Relaxed structures from a DFT study of these cases:
- a 2-atom Cu cluster on Si(100)-(2×1), with one NH2 and one H on each dimer, and every NH2 on the same side of the row
- a single Cu adatom on Si(100)-(2×1), with one NH2 and one H on each dimer, and every NH2 on the same side of the row
- a 3-atom Cu cluster on Si(100)-(2×1), with one NH2 and one H on each dimer, and every NH2 on the same side of the row
- a 4-atom Cu cluster on Si(100)-(2×1), with one NH2 and one H on each dimer, and every NH2 on the same side of the row
- a 5-atom Cu cluster on Si(100)-(2×1), with one NH2 and one H on each dimer, and every NH2 on the same side of the row
- a 6-atom Cu cluster on Si(100)-(2×1), with one NH2 and one H on each dimer, and every NH2 on the same side of the row

They can include metastable forms and reference structures, such as a clean host or a free molecule. Learned potentials proposed many of the starting structures, and made any amorphous part.

A slab (Cu3H28N4Si56, net moment 1 μB), relaxed in r2SCAN+rVV10 with the first 32 atoms held:
91
Lattice="10.8715 0 0 0 10.8715 0 0 0 29.7" pbc="T T F"
H 0.806 0.806 2.006
H 6.239 0.804 2
H 1.912 1.912 2.006
H 7.35 1.914 2
H 3.524 3.524 2.006
H 8.957 3.522 2
H 4.63 4.63 2.006
H 10.068 4.632 2
H 0.804 6.239 2
H 6.242 6.242 2.006
H 7.348 7.348 2.006
H 1.914 7.35 2
H 3.522 8.957 2
H 8.959 8.959 2.006
H 4.632 10.068 2
H 10.066 10.066 2.006
Si 0 0 2.928
Si 5.436 0 2.928
Si 2.718 2.718 2.928
Si 8.154 2.718 2.928
Si 0 5.436 2.928
Si 5.436 5.436 2.928
Si 2.718 8.154 2.928
Si 8.154 8.154 2.928
Si 4.077 1.359 4.287
Si 9.513 1.359 4.287
Si 1.359 4.077 4.287
Si 6.795 4.077 4.287
Si 4.077 6.795 4.287
Si 9.513 6.795 4.287
Si 1.359 9.513 4.287
Si 6.795 9.513 4.287
Si 5.461 2.698 5.646
Si 10.859 2.733 5.638
Si 8.169 5.419 5.646
Si 2.699 5.46 5.641
Si 0.02 8.145 5.632
Si 5.412 8.169 5.649
Si 2.735 10.841 5.642
Si 8.133 0.02 5.651
Si 1.362 1.354 6.923
Si 4.082 4.081 6.927
Si 6.789 6.791 6.941
Si 9.514 9.509 6.938
Si 1.351 6.804 7.045
Si 6.787 1.351 7.083
Si 9.533 4.083 7.057
Si 4.029 9.462 7.078
Si 2.747 2.693 8.237
Si 0.006 0.002 8.263
Si 5.427 5.433 8.276
Si 8.172 8.13 8.263
Si 8.179 2.728 8.45
Si 5.413 10.816 8.436
Si 0.035 5.447 8.462
Si 2.669 8.079 8.558
Si 9.564 1.3 9.731
Si 4.014 1.362 9.696
Si 1.451 3.968 9.723
Si 6.767 4.138 9.709
Si 6.846 9.429 9.692
Si 4.148 6.698 9.825
Si 9.48 6.832 9.77
Si 1.276 9.568 9.767
Cu 1.705 6.311 10.305
Si 0.517 2.189 10.935
Si 5.043 3.086 10.894
Si 10.265 8.785 10.93
Si 2.22 0.487 10.96
Si 7.653 5.932 10.964
Si 5.972 7.67 11.001
Si 8.542 10.452 10.965
Si 3.368 4.784 11.062
Cu 10.789 6.707 11.828
Cu 1.062 4.661 12.084
H 5.429 2.696 12.295
H 2.607 0.139 12.369
H 8.005 5.544 12.373
H 10.572 8.329 12.412
N 8.143 0.079 12.59
N 0.189 2.845 12.587
H 7.6 0.931 12.653
N 5.746 8.201 12.654
H 10.076 2.96 12.803
N 3.094 4.915 12.823
H 5.074 8.944 12.801
H 7.677 10.234 13.137
H 3.038 5.838 13.23
H 0.603 2.309 13.34
H 3.62 4.288 13.418
H 5.608 7.483 13.352

A slab (Cu3H28N4Si56, net moment 0.9 μB), relaxed in r2SCAN+rVV10 with the first 32 atoms held:
91
Lattice="10.8715 0 0 0 10.8715 0 0 0 29.7" pbc="T T F"
H 0.806 0.806 2.006
H 6.239 0.804 2
H 1.912 1.912 2.006
H 7.35 1.914 2
H 3.524 3.524 2.006
H 8.957 3.522 2
H 4.63 4.63 2.006
H 10.068 4.632 2
H 0.804 6.239 2
H 6.242 6.242 2.006
H 7.348 7.348 2.006
H 1.914 7.35 2
H 3.522 8.957 2
H 8.959 8.959 2.006
H 4.632 10.068 2
H 10.066 10.066 2.006
Si 0 0 2.928
Si 5.436 0 2.928
Si 2.718 2.718 2.928
Si 8.154 2.718 2.928
Si 0 5.436 2.928
Si 5.436 5.436 2.928
Si 2.718 8.154 2.928
Si 8.154 8.154 2.928
Si 4.077 1.359 4.287
Si 9.513 1.359 4.287
Si 1.359 4.077 4.287
Si 6.795 4.077 4.287
Si 4.077 6.795 4.287
Si 9.513 6.795 4.287
Si 1.359 9.513 4.287
Si 6.795 9.513 4.287
Si 8.13 0.027 5.641
Si 5.452 2.697 5.648
Si 10.857 2.737 5.645
Si 8.185 5.417 5.638
Si 2.699 5.45 5.645
Si 0.02 8.123 5.638
Si 5.409 8.178 5.641
Si 2.739 10.855 5.648
Si 1.369 1.371 6.921
Si 4.066 4.067 6.921
Si 6.793 6.791 6.891
Si 9.516 9.514 6.891
Si 6.804 1.369 7.068
Si 9.528 4.089 7.06
Si 1.347 6.779 7.06
Si 4.068 9.504 7.068
Si 5.461 5.415 8.207
Si 8.106 8.201 8.199
Si 0.021 10.847 8.207
Si 2.696 2.74 8.278
Si 5.44 10.868 8.444
Si 8.18 2.741 8.451
Si 10.869 5.438 8.48
Si 2.695 8.128 8.45
Si 9.596 1.278 9.638
Si 4.159 6.712 9.638
Si 4.024 1.413 9.686
Si 6.764 4.162 9.7
Si 9.367 6.942 9.714
Si 1.275 9.543 9.699
Si 6.841 9.467 9.714
Si 1.448 3.988 9.896
Cu 10.76 5.532 10.831
Si 2.268 0.424 10.899
Si 5.012 3.169 10.9
Si 5.879 7.663 10.911
Si 8.644 10.429 10.911
Si 0.509 2.055 10.953
Si 3.381 4.928 10.952
Si 7.6 5.973 10.953
Si 10.335 8.709 10.953
H 2.633 0.049 12.31
H 5.387 2.804 12.311
H 7.931 5.629 12.374
H 10.68 8.375 12.374
N 8.342 0.152 12.552
H 7.538 0.767 12.631
Cu 10.59 4.093 12.641
Cu 1.336 5.715 12.635
N 5.287 7.965 12.553
H 4.677 8.772 12.634
N 10.733 2.153 12.658
N 3.277 5.577 12.656
H 9.903 1.557 12.772
H 3.871 6.409 12.77
H 5.996 8.033 13.272
H 8.266 10.314 13.271
H 0.538 1.873 13.363
H 3.556 4.903 13.362

A slab (Cu3H28N4Si56), relaxed in r2SCAN+rVV10 with the first 32 atoms held:
91
Lattice="10.8715 0 0 0 10.8715 0 0 0 29.7" pbc="T T F"
H 0.806 0.806 2.006
H 6.239 0.804 2
H 1.912 1.912 2.006
H 7.35 1.914 2
H 3.524 3.524 2.006
H 8.957 3.522 2
H 4.63 4.63 2.006
H 10.068 4.632 2
H 0.804 6.239 2
H 6.242 6.242 2.006
H 7.348 7.348 2.006
H 1.914 7.35 2
H 3.522 8.957 2
H 8.959 8.959 2.006
H 4.632 10.068 2
H 10.066 10.066 2.006
Si 0 0 2.928
Si 5.436 0 2.928
Si 2.718 2.718 2.928
Si 8.154 2.718 2.928
Si 0 5.436 2.928
Si 5.436 5.436 2.928
Si 2.718 8.154 2.928
Si 8.154 8.154 2.928
Si 4.077 1.359 4.287
Si 9.513 1.359 4.287
Si 1.359 4.077 4.287
Si 6.795 4.077 4.287
Si 4.077 6.795 4.287
Si 9.513 6.795 4.287
Si 1.359 9.513 4.287
Si 6.795 9.513 4.287
Si 8.135 0.023 5.646
Si 5.458 2.702 5.646
Si 10.857 2.726 5.629
Si 8.164 5.416 5.628
Si 2.705 5.455 5.639
Si 0.017 8.147 5.64
Si 5.416 8.173 5.643
Si 2.733 10.85 5.646
Si 1.353 1.359 6.935
Si 4.079 4.082 6.934
Si 6.793 6.787 6.927
Si 9.521 9.526 6.938
Si 9.502 4.059 7.026
Si 6.806 1.371 7.081
Si 1.379 6.82 7.054
Si 4.077 9.511 7.073
Si 2.724 2.712 8.226
Si 5.434 5.44 8.247
Si 8.161 8.151 8.217
Si 10.864 0.012 8.266
Si 5.442 0.003 8.445
Si 0.003 5.414 8.357
Si 8.182 2.734 8.486
Si 2.731 8.145 8.475
Si 4.031 1.432 9.697
Si 1.472 4.028 9.737
Si 6.742 4.161 9.724
Si 4.169 6.742 9.743
Si 9.464 6.888 9.73
Si 6.873 9.448 9.675
Si 1.316 9.591 9.713
Si 9.585 1.305 9.782
Cu 10.211 4.793 10.541
Si 2.258 0.499 10.897
Si 4.976 3.195 10.909
Si 3.311 4.904 10.915
Si 7.629 5.964 10.938
Si 5.957 7.698 10.929
Si 10.349 8.768 10.876
Si 8.585 10.407 10.949
Si 0.559 2.203 10.953
Cu 10.646 6.665 11.893
H 2.614 0.142 12.315
H 5.328 2.822 12.319
Cu 0.933 4.606 12.262
H 7.896 5.65 12.381
H 10.75 8.268 12.359
N 7.947 10.809 12.511
N 2.854 5.212 12.644
N 5.702 8.22 12.588
N 0.368 2.608 12.701
H 4.963 8.897 12.735
H 2.857 6.187 12.918
H 7.335 10.104 12.91
H 10.288 2.678 13.038
H 8.568 0.306 13.217
H 0.897 2.01 13.327
H 3.409 4.688 13.312
H 5.634 7.495 13.289

A slab (Cu3H28N4Si56), relaxed in r2SCAN+rVV10 with the first 32 atoms held:
91
Lattice="10.8715 0 0 0 10.8715 0 0 0 29.7" pbc="T T F"
H 0.806 0.806 2.006
H 6.239 0.804 2
H 1.912 1.912 2.006
H 7.35 1.914 2
H 3.524 3.524 2.006
H 8.957 3.522 2
H 4.63 4.63 2.006
H 10.068 4.632 2
H 0.804 6.239 2
H 6.242 6.242 2.006
H 7.348 7.348 2.006
H 1.914 7.35 2
H 3.522 8.957 2
H 8.959 8.959 2.006
H 4.632 10.068 2
H 10.066 10.066 2.006
Si 0 0 2.928
Si 5.436 0 2.928
Si 2.718 2.718 2.928
Si 8.154 2.718 2.928
Si 0 5.436 2.928
Si 5.436 5.436 2.928
Si 2.718 8.154 2.928
Si 8.154 8.154 2.928
Si 4.077 1.359 4.287
Si 9.513 1.359 4.287
Si 1.359 4.077 4.287
Si 6.795 4.077 4.287
Si 4.077 6.795 4.287
Si 9.513 6.795 4.287
Si 1.359 9.513 4.287
Si 6.795 9.513 4.287
Si 8.137 0.022 5.644
Si 5.458 2.702 5.646
Si 10.857 2.726 5.628
Si 8.161 5.419 5.629
Si 2.705 5.454 5.639
Si 0.018 8.146 5.64
Si 5.415 8.172 5.646
Si 2.736 10.848 5.646
Si 1.356 1.357 6.932
Si 4.079 4.082 6.934
Si 6.791 6.788 6.932
Si 9.52 9.523 6.937
Si 9.501 4.062 7.022
Si 6.806 1.367 7.077
Si 1.383 6.822 7.053
Si 4.074 9.508 7.079
Si 2.723 2.713 8.222
Si 5.429 5.441 8.249
Si 8.157 8.155 8.221
Si 10.869 0.008 8.257
Si 0.004 5.421 8.352
Si 5.447 10.869 8.446
Si 8.181 2.733 8.476
Si 2.728 8.142 8.484
Si 4.031 1.429 9.688
Si 1.474 4.027 9.739
Si 6.743 4.159 9.717
Si 9.463 6.897 9.734
Si 6.887 9.459 9.689
Si 1.308 9.591 9.719
Si 9.597 1.31 9.765
Si 4.172 6.743 9.754
Cu 10.233 4.818 10.531
Si 2.265 0.495 10.893
Si 0.572 2.195 10.95
Si 4.973 3.194 10.899
Si 3.307 4.904 10.921
Si 7.63 5.957 10.935
Si 5.969 7.7 10.932
Si 10.343 8.77 10.894
Si 8.613 10.425 10.959
Cu 10.636 6.67 11.915
H 2.625 0.142 12.311
H 5.34 2.808 12.306
Cu 0.909 4.596 12.284
H 7.897 5.639 12.377
H 10.752 8.272 12.376
N 8.201 0.034 12.587
N 2.838 5.204 12.648
N 5.735 8.205 12.595
H 7.71 0.917 12.657
N 0.371 2.597 12.696
H 5.101 8.98 12.75
H 2.836 6.18 12.923
H 10.287 2.58 13.031
H 7.68 10.206 13.107
H 0.921 2 13.305
H 3.392 4.683 13.32
H 5.556 7.481 13.278

A slab (Cu3H28N4Si56), relaxed in r2SCAN+rVV10 with the first 32 atoms held:
91
Lattice="10.8715 0 0 0 10.8715 0 0 0 29.7" pbc="T T F"
H 0.806 0.806 2.006
H 6.239 0.804 2
H 1.912 1.912 2.006
H 7.35 1.914 2
H 3.524 3.524 2.006
H 8.957 3.522 2
H 4.63 4.63 2.006
H 10.068 4.632 2
H 0.804 6.239 2
H 6.242 6.242 2.006
H 7.348 7.348 2.006
H 1.914 7.35 2
H 3.522 8.957 2
H 8.959 8.959 2.006
H 4.632 10.068 2
H 10.066 10.066 2.006
Si 0 0 2.928
Si 5.436 0 2.928
Si 2.718 2.718 2.928
Si 8.154 2.718 2.928
Si 0 5.436 2.928
Si 5.436 5.436 2.928
Si 2.718 8.154 2.928
Si 8.154 8.154 2.928
Si 4.077 1.359 4.287
Si 9.513 1.359 4.287
Si 1.359 4.077 4.287
Si 6.795 4.077 4.287
Si 4.077 6.795 4.287
Si 9.513 6.795 4.287
Si 1.359 9.513 4.287
Si 6.795 9.513 4.287
Si 8.132 0.027 5.637
Si 5.448 2.699 5.645
Si 10.86 2.735 5.641
Si 2.701 5.448 5.641
Si 8.181 5.419 5.634
Si 0.018 8.127 5.634
Si 5.41 8.176 5.637
Si 2.737 10.86 5.645
Si 1.37 1.375 6.941
Si 4.061 4.066 6.941
Si 6.79 6.788 6.906
Si 9.519 9.517 6.906
Si 6.799 1.368 7.071
Si 9.518 4.077 7.062
Si 1.36 6.789 7.063
Si 4.068 9.509 7.071
Si 5.462 5.412 8.202
Si 8.109 8.198 8.188
Si 0.024 10.846 8.202
Si 2.692 2.744 8.28
Si 8.176 2.733 8.449
Si 2.704 8.132 8.449
Si 5.438 10.87 8.447
Si 0.012 5.424 8.453
Si 9.6 1.271 9.645
Si 4.165 6.708 9.644
Si 4.018 1.419 9.696
Si 6.763 4.162 9.706
Si 9.339 6.971 9.731
Si 1.274 9.545 9.706
Si 6.851 9.457 9.721
Si 1.47 3.966 9.934
Cu 10.754 5.541 10.775
Si 2.275 0.418 10.888
Si 0.525 2.03 10.94
Si 5.018 3.163 10.889
Si 3.405 4.912 10.939
Si 7.581 5.982 10.94
Si 5.878 7.667 10.897
Si 10.327 8.728 10.94
Si 8.641 10.43 10.898
H 2.646 0.034 12.294
H 5.402 2.791 12.295
H 7.941 5.626 12.351
H 10.682 8.365 12.351
N 8.321 0.169 12.532
Cu 1.361 5.69 12.546
N 5.269 7.986 12.532
H 7.509 0.774 12.599
N 10.74 2.144 12.645
Cu 10.616 4.069 12.552
N 3.286 5.57 12.642
H 4.666 8.8 12.601
H 9.901 1.559 12.758
H 3.87 6.41 12.756
H 5.981 8.065 13.249
H 8.237 10.329 13.248
H 0.537 1.866 13.357
H 3.563 4.903 13.357

A slab (Cu3H28N4Si56), relaxed in r2SCAN+rVV10 with the first 32 atoms held:
91
Lattice="10.8715 0 0 0 10.8715 0 0 0 29.7" pbc="T T F"
H 0.806 0.806 2.006
H 6.239 0.804 2
H 1.912 1.912 2.006
H 7.35 1.914 2
H 3.524 3.524 2.006
H 8.957 3.522 2
H 4.63 4.63 2.006
H 10.068 4.632 2
H 0.804 6.239 2
H 6.242 6.242 2.006
H 7.348 7.348 2.006
H 1.914 7.35 2
H 3.522 8.957 2
H 8.959 8.959 2.006
H 4.632 10.068 2
H 10.066 10.066 2.006
Si 0 0 2.928
Si 5.436 0 2.928
Si 2.718 2.718 2.928
Si 8.154 2.718 2.928
Si 0 5.436 2.928
Si 5.436 5.436 2.928
Si 2.718 8.154 2.928
Si 8.154 8.154 2.928
Si 4.077 1.359 4.287
Si 9.513 1.359 4.287
Si 1.359 4.077 4.287
Si 6.795 4.077 4.287
Si 4.077 6.795 4.287
Si 9.513 6.795 4.287
Si 1.359 9.513 4.287
Si 6.795 9.513 4.287
Si 8.124 0.026 5.638
Si 5.461 2.693 5.648
Si 10.852 2.739 5.64
Si 2.71 5.439 5.635
Si 8.177 5.41 5.648
Si 0.014 8.136 5.637
Si 5.423 8.174 5.643
Si 2.74 10.86 5.646
Si 1.364 1.378 6.929
Si 4.081 4.062 6.937
Si 6.799 6.79 6.93
Si 9.502 9.522 6.914
Si 1.36 6.775 7.035
Si 6.801 1.362 7.09
Si 9.496 4.046 7.082
Si 4.105 9.537 7.069
Si 10.82 0.056 8.197
Si 5.447 5.423 8.227
Si 8.136 8.184 8.233
Si 2.729 2.706 8.267
Si 0.016 5.404 8.427
Si 2.725 8.149 8.39
Si 5.466 0.004 8.504
Si 8.162 2.682 8.521
Si 1.239 9.56 9.546
Si 9.472 6.865 9.62
Si 1.423 4.005 9.731
Si 6.692 4.116 9.745
Si 4.144 6.744 9.656
Si 9.592 1.243 9.801
Si 4.031 1.432 9.771
Si 6.896 9.441 9.771
Si 2.171 0.469 10.81
Si 7.572 5.987 10.825
Si 3.177 5.024 10.895
Si 5.876 7.672 10.929
Si 0.523 2.214 10.97
Si 4.869 3.282 10.976
Si 10.508 8.534 11.007
Si 8.755 10.238 11.016
Cu 9.612 6.369 11.908
Cu 1.663 9.276 11.867
H 8.101 5.655 12.297
Cu 1.011 6.995 12.271
H 2.539 10.659 12.263
H 5.248 2.933 12.383
N 2.651 5.763 12.47
N 0.325 2.743 12.616
N 5.305 7.926 12.566
H 4.453 8.479 12.623
H 10.777 3.66 12.74
N 8.258 10.493 12.671
H 7.543 0.319 12.84
H 10.795 5.774 12.782
H 3.439 6.27 12.877
H 2.358 5.051 13.136
H 5.986 8.321 13.206
H 10.812 2.094 13.289
H 8.985 10.576 13.368

A slab (Cu3H28N4Si56), relaxed in r2SCAN+rVV10 with the first 32 atoms held:
91
Lattice="10.8715 0 0 0 10.8715 0 0 0 29.7" pbc="T T F"
H 0.806 0.806 2.006
H 6.239 0.804 2
H 1.912 1.912 2.006
H 7.35 1.914 2
H 3.524 3.524 2.006
H 8.957 3.522 2
H 4.63 4.63 2.006
H 10.068 4.632 2
H 0.804 6.239 2
H 6.242 6.242 2.006
H 7.348 7.348 2.006
H 1.914 7.35 2
H 3.522 8.957 2
H 8.959 8.959 2.006
H 4.632 10.068 2
H 10.066 10.066 2.006
Si 0 0 2.928
Si 5.436 0 2.928
Si 2.718 2.718 2.928
Si 8.154 2.718 2.928
Si 0 5.436 2.928
Si 5.436 5.436 2.928
Si 2.718 8.154 2.928
Si 8.154 8.154 2.928
Si 4.077 1.359 4.287
Si 9.513 1.359 4.287
Si 1.359 4.077 4.287
Si 6.795 4.077 4.287
Si 4.077 6.795 4.287
Si 9.513 6.795 4.287
Si 1.359 9.513 4.287
Si 6.795 9.513 4.287
Si 8.136 0.02 5.644
Si 5.459 2.7 5.645
Si 10.853 2.733 5.639
Si 8.159 5.422 5.641
Si 2.71 5.45 5.627
Si 0.019 8.144 5.629
Si 5.414 8.172 5.647
Si 2.735 10.848 5.645
Si 1.355 1.356 6.929
Si 4.078 4.081 6.932
Si 6.782 6.789 6.944
Si 9.517 9.511 6.93
Si 1.377 6.805 7.023
Si 6.799 1.359 7.075
Si 9.487 4.062 7.053
Si 4.066 9.501 7.081
Si 2.724 2.709 8.22
Si 8.153 8.149 8.23
Si 0 10.87 8.24
Si 5.42 5.442 8.263
Si 0.02 5.437 8.356
Si 5.44 10.859 8.446
Si 8.162 2.716 8.475
Si 2.704 8.12 8.482
Si 9.58 1.282 9.728
Si 4.01 1.404 9.687
Si 1.411 3.949 9.739
Si 6.711 4.127 9.717
Si 6.872 9.448 9.696
Si 1.271 9.557 9.717
Si 4.136 6.723 9.781
Si 9.426 6.858 9.751
Cu 0.62 6.033 10.545
Si 2.25 0.449 10.891
Si 0.542 2.112 10.925
Si 4.934 3.176 10.896
Si 7.544 5.956 10.89
Si 10.332 8.703 10.949
Si 8.622 10.404 10.939
Si 3.231 4.875 10.951
Si 5.924 7.709 10.956
Cu 9.63 5.657 11.917
H 2.638 0.086 12.298
H 5.29 2.813 12.313
Cu 0.8 4.462 12.284
H 8.031 5.555 12.379
H 10.669 8.408 12.379
N 8.256 0.035 12.577
H 7.659 0.852 12.641
N 5.673 8.257 12.598
N 0.232 2.541 12.657
N 2.811 5.048 12.698
H 5.156 9.122 12.704
H 10.133 2.454 12.935
H 2.733 5.997 13.04
H 7.852 10.178 13.155
H 0.782 1.985 13.303
H 3.415 4.525 13.323
H 5.334 7.581 13.269

A slab (Cu3H28N4Si56), relaxed in r2SCAN+rVV10 with the first 32 atoms held:
91
Lattice="10.8715 0 0 0 10.8715 0 0 0 29.7" pbc="T T F"
H 0.806 0.806 2.006
H 6.239 0.804 2
H 1.912 1.912 2.006
H 7.35 1.914 2
H 3.524 3.524 2.006
H 8.957 3.522 2
H 4.63 4.63 2.006
H 10.068 4.632 2
H 0.804 6.239 2
H 6.242 6.242 2.006
H 7.348 7.348 2.006
H 1.914 7.35 2
H 3.522 8.957 2
H 8.959 8.959 2.006
H 4.632 10.068 2
H 10.066 10.066 2.006
Si 0 0 2.928
Si 5.436 0 2.928
Si 2.718 2.718 2.928
Si 8.154 2.718 2.928
Si 0 5.436 2.928
Si 5.436 5.436 2.928
Si 2.718 8.154 2.928
Si 8.154 8.154 2.928
Si 4.077 1.359 4.287
Si 9.513 1.359 4.287
Si 1.359 4.077 4.287
Si 6.795 4.077 4.287
Si 4.077 6.795 4.287
Si 9.513 6.795 4.287
Si 1.359 9.513 4.287
Si 6.795 9.513 4.287
Si 8.133 0.021 5.646
Si 5.462 2.699 5.638
Si 10.86 2.731 5.629
Si 8.164 5.422 5.637
Si 2.7 5.46 5.642
Si 0.018 8.146 5.636
Si 5.415 8.169 5.645
Si 2.735 10.842 5.644
Si 1.363 1.36 6.923
Si 4.09 4.086 6.918
Si 6.796 6.798 6.939
Si 9.512 9.515 6.935
Si 9.516 4.074 7.034
Si 6.79 1.356 7.075
Si 1.353 6.803 7.061
Si 4.06 9.488 7.084
Si 10.866 0.023 8.24
Si 2.754 2.699 8.21
Si 5.434 5.443 8.247
Si 8.173 8.141 8.248
Si 8.173 2.733 8.429
Si 0.011 5.434 8.43
Si 5.428 10.841 8.439
Si 2.68 8.116 8.534
Si 9.569 1.322 9.713
Si 4.016 1.39 9.688
Si 1.471 3.984 9.679
Si 6.772 4.16 9.686
Si 6.866 9.445 9.686
Si 1.278 9.623 9.743
Si 4.194 6.717 9.802
Si 9.48 6.848 9.751
Cu 1.742 6.322 10.226
Si 2.217 0.535 10.936
Si 0.514 2.225 10.887
Si 5.052 3.119 10.862
Si 7.663 5.935 10.939
Si 10.267 8.827 10.89
Si 8.551 10.483 10.94
Si 3.395 4.821 11.025
Si 6.005 7.685 10.977
Cu 10.846 6.766 11.771
Cu 1.099 4.718 12.031
H 2.595 0.163 12.342
H 5.424 2.738 12.27
H 8.035 5.529 12.338
H 10.609 8.384 12.366
N 0.17 2.928 12.523
N 8.148 0.104 12.566
H 7.63 0.972 12.632
N 5.75 8.205 12.63
H 10.053 3.054 12.715
N 3.11 4.954 12.786
H 5.085 8.956 12.767
H 7.656 10.268 13.102
H 3.076 5.877 13.195
H 0.559 2.397 13.294
H 5.582 7.481 13.316
H 3.624 4.314 13.38

A slab (Cu3H28N4Si56), relaxed in r2SCAN+rVV10 with the first 32 atoms held:
91
Lattice="10.8715 0 0 0 10.8715 0 0 0 29.7" pbc="T T F"
H 0.806 0.806 2.006
H 6.239 0.804 2
H 1.912 1.912 2.006
H 7.35 1.914 2
H 3.524 3.524 2.006
H 8.957 3.522 2
H 4.63 4.63 2.006
H 10.068 4.632 2
H 0.804 6.239 2
H 6.242 6.242 2.006
H 7.348 7.348 2.006
H 1.914 7.35 2
H 3.522 8.957 2
H 8.959 8.959 2.006
H 4.632 10.068 2
H 10.066 10.066 2.006
Si 0 0 2.928
Si 5.436 0 2.928
Si 2.718 2.718 2.928
Si 8.154 2.718 2.928
Si 0 5.436 2.928
Si 5.436 5.436 2.928
Si 2.718 8.154 2.928
Si 8.154 8.154 2.928
Si 4.077 1.359 4.287
Si 9.513 1.359 4.287
Si 1.359 4.077 4.287
Si 6.795 4.077 4.287
Si 4.077 6.795 4.287
Si 9.513 6.795 4.287
Si 1.359 9.513 4.287
Si 6.795 9.513 4.287
Si 8.135 0.023 5.647
Si 5.459 2.699 5.645
Si 10.855 2.728 5.627
Si 8.162 5.421 5.631
Si 2.702 5.456 5.638
Si 0.012 8.148 5.641
Si 5.417 8.172 5.646
Si 2.738 10.848 5.646
Si 1.357 1.36 6.927
Si 4.078 4.08 6.926
Si 6.795 6.795 6.936
Si 9.515 9.524 6.944
Si 9.501 4.063 7.025
Si 6.807 1.369 7.083
Si 1.372 6.82 7.054
Si 4.081 9.511 7.079
Si 2.722 2.715 8.22
Si 5.433 5.434 8.238
Si 8.149 8.167 8.243
Si 10.869 0.014 8.253
Si 10.866 5.42 8.363
Si 8.185 2.736 8.48
Si 2.721 8.145 8.472
Si 5.452 10.867 8.455
Si 4.031 1.431 9.686
Si 1.477 4.024 9.741
Si 6.744 4.163 9.719
Si 4.149 6.724 9.726
Si 6.864 9.45 9.73
Si 1.313 9.6 9.712
Si 9.595 1.303 9.765
Si 9.445 6.892 9.754
Cu 10.257 4.831 10.558
Si 2.264 0.501 10.896
Si 4.98 3.189 10.896
Si 3.312 4.893 10.926
Si 7.605 5.969 10.95
Si 5.901 7.673 10.943
Si 10.354 8.773 10.885
Si 0.563 2.199 10.951
Si 8.62 10.415 10.972
Cu 10.673 6.69 11.924
H 2.627 0.137 12.311
H 5.341 2.804 12.304
Cu 0.933 4.618 12.313
H 7.891 5.639 12.384
H 10.759 8.29 12.378
N 5.381 7.981 12.591
N 8.187 10.837 12.609
N 0.359 2.616 12.696
N 2.869 5.186 12.658
H 4.667 8.693 12.696
H 7.209 0.05 12.842
H 2.954 6.158 12.937
H 10.269 2.623 13.016
H 0.893 2.017 13.317
H 3.436 4.641 13.299
H 6.118 8.163 13.261
H 8.703 10.437 13.377

A slab (Cu3H28N4Si56), relaxed in r2SCAN+rVV10 with the first 32 atoms held:
91
Lattice="10.8715 0 0 0 10.8715 0 0 0 29.7" pbc="T T F"
H 0.806 0.806 2.006
H 6.239 0.804 2
H 1.912 1.912 2.006
H 7.35 1.914 2
H 3.524 3.524 2.006
H 8.957 3.522 2
H 4.63 4.63 2.006
H 10.068 4.632 2
H 0.804 6.239 2
H 6.242 6.242 2.006
H 7.348 7.348 2.006
H 1.914 7.35 2
H 3.522 8.957 2
H 8.959 8.959 2.006
H 4.632 10.068 2
H 10.066 10.066 2.006
Si 0 0 2.928
Si 5.436 0 2.928
Si 2.718 2.718 2.928
Si 8.154 2.718 2.928
Si 0 5.436 2.928
Si 5.436 5.436 2.928
Si 2.718 8.154 2.928
Si 8.154 8.154 2.928
Si 4.077 1.359 4.287
Si 9.513 1.359 4.287
Si 1.359 4.077 4.287
Si 6.795 4.077 4.287
Si 4.077 6.795 4.287
Si 9.513 6.795 4.287
Si 1.359 9.513 4.287
Si 6.795 9.513 4.287
Si 8.131 0.031 5.639
Si 5.445 2.702 5.643
Si 10.859 2.725 5.644
Si 2.711 5.448 5.643
Si 8.182 5.419 5.634
Si 0.017 8.126 5.634
Si 5.406 8.177 5.639
Si 2.734 10.863 5.643
Si 6.795 6.795 6.905
Si 9.512 9.512 6.905
Si 1.372 1.367 6.952
Si 4.069 4.064 6.952
Si 6.788 1.374 7.069
Si 9.53 4.08 7.055
Si 1.356 6.778 7.055
Si 4.062 9.519 7.069
Si 5.484 5.413 8.211
Si 8.107 8.201 8.202
Si 0.023 10.824 8.211
Si 2.677 2.759 8.288
Si 5.417 0.019 8.447
Si 8.167 2.739 8.444
Si 2.697 8.141 8.444
Si 0.026 5.41 8.458
Si 9.585 1.266 9.623
Si 4.17 6.722 9.622
Si 9.432 6.877 9.597
Si 3.998 1.438 9.705
Si 6.762 4.151 9.749
Si 1.285 9.546 9.749
Si 6.832 9.476 9.706
Si 1.4 4.037 9.867
Si 2.237 0.475 10.906
Si 0.486 2.109 10.885
Si 4.961 3.2 10.906
Si 3.328 4.951 10.885
Si 7.605 6.041 10.862
Si 5.875 7.686 10.883
Si 10.267 8.704 10.862
Si 8.622 10.432 10.884
Cu 9.824 6.484 11.882
H 2.596 0.123 12.323
H 5.313 2.841 12.323
Cu 10.421 4.26 12.268
Cu 1.177 5.887 12.267
H 8.154 5.86 12.327
H 10.449 8.154 12.327
N 8.336 0.146 12.531
N 10.663 2.349 12.548
N 3.088 5.646 12.547
N 5.29 7.972 12.53
H 7.506 0.722 12.629
H 4.715 8.802 12.628
H 9.865 1.724 12.708
H 3.712 6.444 12.707
H 6.007 8.004 13.246
H 8.303 10.301 13.246
H 0.449 2.215 13.31
H 3.223 4.989 13.31
